Relaxed structures from a DFT study of RhF4 adsorbed on Rh(111)

They can include metastable forms and reference structures, such as a clean host or a free molecule. Learned potentials proposed many of the starting structures, and made any amorphous part.

A slab (F4Rh65), relaxed in rev-vdW-DF2 with the first 32 atoms held:
69
Lattice="10.7803 0 0 -5.3901 9.336 0 0 0 22.5" pbc="T T F"
Rh 0 1.556 6
Rh 2.695 1.556 6
Rh 5.39 1.556 6
Rh 8.085 1.556 6
Rh -1.347 3.89 6
Rh 1.347 3.89 6
Rh 4.043 3.89 6
Rh 6.738 3.89 6
Rh -2.695 6.224 6
Rh 0 6.224 6
Rh 2.695 6.224 6
Rh 5.39 6.224 6
Rh -4.043 8.558 6
Rh -1.348 8.558 6
Rh 1.348 8.558 6
Rh 4.043 8.558 6
Rh 1.347 0.778 8.2
Rh 4.043 0.778 8.2
Rh 6.738 0.778 8.2
Rh 9.433 0.778 8.2
Rh 0 3.112 8.2
Rh 2.695 3.112 8.2
Rh 5.39 3.112 8.2
Rh 8.085 3.112 8.2
Rh -1.347 5.446 8.2
Rh 1.347 5.446 8.2
Rh 4.043 5.446 8.2
Rh 6.738 5.446 8.2
Rh -2.695 7.78 8.2
Rh 0 7.78 8.2
Rh 2.695 7.78 8.2
Rh 5.39 7.78 8.2
Rh 5.384 4.665 10.345
Rh -4.043 7.009 10.345
Rh 10.773 0.003 10.37
Rh 1.34 2.338 10.359
Rh 4.041 2.34 10.355
Rh 6.741 2.349 10.388
Rh 9.425 2.342 10.368
Rh -0.011 4.67 10.368
Rh 2.689 4.673 10.371
Rh 8.07 4.677 10.414
Rh -1.359 6.992 10.388
Rh 1.364 6.988 10.405
Rh 4.03 7.009 10.358
Rh -2.701 9.334 10.355
Rh 0.011 9.33 10.355
Rh 2.715 9.328 10.405
Rh 5.385 6.227 12.393
Rh 5.378 1.542 12.52
Rh -0.004 1.579 12.525
Rh 2.693 1.557 12.518
Rh 8.076 1.565 12.541
Rh -1.347 3.89 12.541
Rh 1.326 3.882 12.525
Rh 4.016 3.852 12.509
Rh -0.013 6.228 12.541
Rh -4.023 8.6 12.509
Rh -1.341 8.576 12.52
Rh 1.331 8.568 12.539
Rh 6.705 3.881 12.599
Rh 2.675 6.212 12.595
Rh -2.704 6.256 12.599
Rh 4.043 8.582 12.594
F 3.423 5.789 14.646
F 4.786 8.145 14.646
F 6.001 4.31 14.66
F -3.426 6.649 14.66
Rh 5.386 6.226 14.75

A slab (F4Rh65), relaxed in rev-vdW-DF2 with the first 32 atoms held:
69
Lattice="10.7803 0 0 -5.3901 9.336 0 0 0 22.5" pbc="T T F"
Rh 0 1.556 6
Rh 2.695 1.556 6
Rh 5.39 1.556 6
Rh 8.085 1.556 6
Rh -1.347 3.89 6
Rh 1.347 3.89 6
Rh 4.043 3.89 6
Rh 6.738 3.89 6
Rh -2.695 6.224 6
Rh 0 6.224 6
Rh 2.695 6.224 6
Rh 5.39 6.224 6
Rh -4.043 8.558 6
Rh -1.348 8.558 6
Rh 1.348 8.558 6
Rh 4.043 8.558 6
Rh 1.347 0.778 8.2
Rh 4.043 0.778 8.2
Rh 6.738 0.778 8.2
Rh 9.433 0.778 8.2
Rh 0 3.112 8.2
Rh 2.695 3.112 8.2
Rh 5.39 3.112 8.2
Rh 8.085 3.112 8.2
Rh -1.347 5.446 8.2
Rh 1.347 5.446 8.2
Rh 4.043 5.446 8.2
Rh 6.738 5.446 8.2
Rh -2.695 7.78 8.2
Rh 0 7.78 8.2
Rh 2.695 7.78 8.2
Rh 5.39 7.78 8.2
Rh 2.687 0.01 10.383
Rh 5.359 0.018 10.423
Rh 10.773 0.001 10.359
Rh 1.357 2.328 10.381
Rh 4.03 2.336 10.383
Rh 6.719 2.331 10.368
Rh 9.426 2.33 10.35
Rh 0 4.676 10.35
Rh 2.691 4.674 10.358
Rh 5.381 4.672 10.357
Rh 8.08 4.671 10.351
Rh -1.354 7.019 10.368
Rh 1.339 7.026 10.385
Rh 4.032 7.008 10.358
Rh 6.73 7.008 10.357
Rh 2.67 9.332 10.385
Rh -0.018 1.563 12.521
Rh 8.115 1.572 12.511
Rh -1.349 3.891 12.515
Rh 1.332 3.901 12.521
Rh 4.032 3.929 12.518
Rh 6.746 3.918 12.511
Rh -2.715 6.203 12.511
Rh 0.001 6.19 12.511
Rh 2.698 6.218 12.526
Rh 5.38 6.23 12.525
Rh -4.082 8.548 12.518
Rh 4.049 8.559 12.526
Rh 2.656 1.579 12.586
Rh 5.429 1.599 12.553
Rh -1.365 8.503 12.553
Rh 1.376 8.542 12.605
F 2.935 1.418 14.689
F 5.665 2.12 14.73
F -1.7 8.039 14.726
F 1.021 8.747 14.693
Rh 4.671 0.415 14.761

A slab (F4Rh65), relaxed in rev-vdW-DF2 with the first 32 atoms held:
69
Lattice="10.7803 0 0 -5.3901 9.336 0 0 0 22.5" pbc="T T F"
Rh 0 1.556 6
Rh 2.695 1.556 6
Rh 5.39 1.556 6
Rh 8.085 1.556 6
Rh -1.347 3.89 6
Rh 1.347 3.89 6
Rh 4.043 3.89 6
Rh 6.738 3.89 6
Rh -2.695 6.224 6
Rh 0 6.224 6
Rh 2.695 6.224 6
Rh 5.39 6.224 6
Rh -4.043 8.558 6
Rh -1.348 8.558 6
Rh 1.348 8.558 6
Rh 4.043 8.558 6
Rh 1.347 0.778 8.2
Rh 4.043 0.778 8.2
Rh 6.738 0.778 8.2
Rh 9.433 0.778 8.2
Rh 0 3.112 8.2
Rh 2.695 3.112 8.2
Rh 5.39 3.112 8.2
Rh 8.085 3.112 8.2
Rh -1.347 5.446 8.2
Rh 1.347 5.446 8.2
Rh 4.043 5.446 8.2
Rh 6.738 5.446 8.2
Rh -2.695 7.78 8.2
Rh 0 7.78 8.2
Rh 2.695 7.78 8.2
Rh 5.39 7.78 8.2
Rh 1.343 2.33 10.346
Rh -0.009 4.675 10.346
Rh 2.686 0.004 10.356
Rh 5.387 0.004 10.362
Rh 8.083 0.007 10.366
Rh 10.767 0.018 10.389
Rh -1.343 2.344 10.417
Rh 4.039 2.339 10.37
Rh 6.739 2.337 10.368
Rh 2.698 4.676 10.357
Rh 5.365 4.656 10.405
Rh 8.089 4.657 10.388
Rh -1.35 7 10.353
Rh 1.344 7.004 10.371
Rh 4.013 6.995 10.404
Rh 6.717 6.996 10.354
Rh 1.342 3.892 12.392
Rh 2.711 1.518 12.506
Rh 5.398 1.547 12.523
Rh 8.074 1.558 12.539
Rh 6.733 3.895 12.542
Rh -2.72 6.243 12.519
Rh 5.389 6.232 12.535
Rh -0.039 6.267 12.506
Rh -4.046 8.542 12.521
Rh -1.359 8.561 12.522
Rh 1.335 8.583 12.526
Rh 4.037 8.565 12.534
Rh 0.023 1.547 12.602
Rh -1.356 3.924 12.599
Rh 4.048 3.877 12.598
Rh 2.674 6.246 12.602
F 3.288 3.466 14.648
F 1.935 5.817 14.648
F 0.7 1.989 14.667
F -0.642 4.326 14.658
Rh 1.324 3.901 14.752

A slab (F4Rh65), relaxed in rev-vdW-DF2 with the first 32 atoms held:
69
Lattice="10.7803 0 0 -5.3901 9.336 0 0 0 22.5" pbc="T T F"
Rh 0 1.556 6
Rh 2.695 1.556 6
Rh 5.39 1.556 6
Rh 8.085 1.556 6
Rh -1.347 3.89 6
Rh 1.347 3.89 6
Rh 4.043 3.89 6
Rh 6.738 3.89 6
Rh -2.695 6.224 6
Rh 0 6.224 6
Rh 2.695 6.224 6
Rh 5.39 6.224 6
Rh -4.043 8.558 6
Rh -1.348 8.558 6
Rh 1.348 8.558 6
Rh 4.043 8.558 6
Rh 1.347 0.778 8.2
Rh 4.043 0.778 8.2
Rh 6.738 0.778 8.2
Rh 9.433 0.778 8.2
Rh 0 3.112 8.2
Rh 2.695 3.112 8.2
Rh 5.39 3.112 8.2
Rh 8.085 3.112 8.2
Rh -1.347 5.446 8.2
Rh 1.347 5.446 8.2
Rh 4.043 5.446 8.2
Rh 6.738 5.446 8.2
Rh -2.695 7.78 8.2
Rh 0 7.78 8.2
Rh 2.695 7.78 8.2
Rh 5.39 7.78 8.2
Rh 8.078 4.664 10.345
Rh -1.348 7.009 10.346
Rh 2.688 0.003 10.37
Rh -1.345 2.349 10.387
Rh 1.34 2.342 10.368
Rh 4.035 2.338 10.359
Rh 6.736 2.34 10.355
Rh -0.015 4.676 10.414
Rh 2.684 4.67 10.368
Rh 5.384 4.672 10.371
Rh 1.335 6.992 10.387
Rh 4.059 6.988 10.405
Rh 6.725 7.009 10.358
Rh -5.37 9.328 10.405
Rh -0.007 9.334 10.356
Rh 2.706 9.329 10.355
Rh -2.701 6.227 12.393
Rh 8.073 1.542 12.52
Rh -0.01 1.565 12.541
Rh 2.691 1.579 12.525
Rh 5.388 1.557 12.517
Rh 1.347 3.89 12.541
Rh 4.021 3.882 12.525
Rh 6.711 3.852 12.509
Rh 2.682 6.228 12.541
Rh -1.328 8.6 12.509
Rh 1.353 8.575 12.52
Rh 4.025 8.568 12.539
Rh -1.38 3.881 12.598
Rh 5.369 6.212 12.595
Rh -0.008 6.255 12.599
Rh -4.043 8.582 12.594
F 6.118 5.795 14.648
F -3.295 8.147 14.645
F -2.089 4.31 14.66
F -0.732 6.644 14.662
Rh -2.7 6.227 14.75

A slab (F4Rh65), relaxed in rev-vdW-DF2 with the first 32 atoms held:
69
Lattice="10.7803 0 0 -5.3901 9.336 0 0 0 22.5" pbc="T T F"
Rh 0 1.556 6
Rh 2.695 1.556 6
Rh 5.39 1.556 6
Rh 8.085 1.556 6
Rh -1.347 3.89 6
Rh 1.347 3.89 6
Rh 4.043 3.89 6
Rh 6.738 3.89 6
Rh -2.695 6.224 6
Rh 0 6.224 6
Rh 2.695 6.224 6
Rh 5.39 6.224 6
Rh -4.043 8.558 6
Rh -1.348 8.558 6
Rh 1.348 8.558 6
Rh 4.043 8.558 6
Rh 1.347 0.778 8.2
Rh 4.043 0.778 8.2
Rh 6.738 0.778 8.2
Rh 9.433 0.778 8.2
Rh 0 3.112 8.2
Rh 2.695 3.112 8.2
Rh 5.39 3.112 8.2
Rh 8.085 3.112 8.2
Rh -1.347 5.446 8.2
Rh 1.347 5.446 8.2
Rh 4.043 5.446 8.2
Rh 6.738 5.446 8.2
Rh -2.695 7.78 8.2
Rh 0 7.78 8.2
Rh 2.695 7.78 8.2
Rh 5.39 7.78 8.2
Rh 2.684 0.005 10.345
Rh 5.392 0.006 10.347
Rh 0 0.004 10.354
Rh 8.076 0.006 10.356
Rh 1.358 2.337 10.387
Rh 4.036 2.325 10.417
Rh 6.716 2.337 10.388
Rh -1.353 2.355 10.354
Rh -2.704 4.698 10.405
Rh -0.003 4.697 10.406
Rh 2.692 4.666 10.368
Rh 5.382 4.667 10.366
Rh -1.353 6.995 10.358
Rh 1.341 7.003 10.37
Rh 4.037 7.003 10.361
Rh 6.733 7.004 10.371
Rh -1.354 8.564 12.392
Rh -0.029 1.569 12.52
Rh 8.097 1.567 12.521
Rh -1.355 3.887 12.535
Rh 1.341 3.891 12.542
Rh 4.035 3.899 12.539
Rh 6.728 3.89 12.534
Rh 2.707 6.222 12.523
Rh 5.363 6.223 12.526
Rh -4.099 8.57 12.506
Rh 1.389 8.563 12.507
Rh 4.035 8.567 12.521
Rh 2.662 1.546 12.599
Rh 5.408 1.541 12.602
Rh -2.725 6.231 12.601
Rh 0.014 6.228 12.599
F -2.716 7.082 14.649
F -0.002 7.092 14.644
F 2.672 0.723 14.661
F 5.366 0.734 14.667
Rh -1.365 8.571 14.752
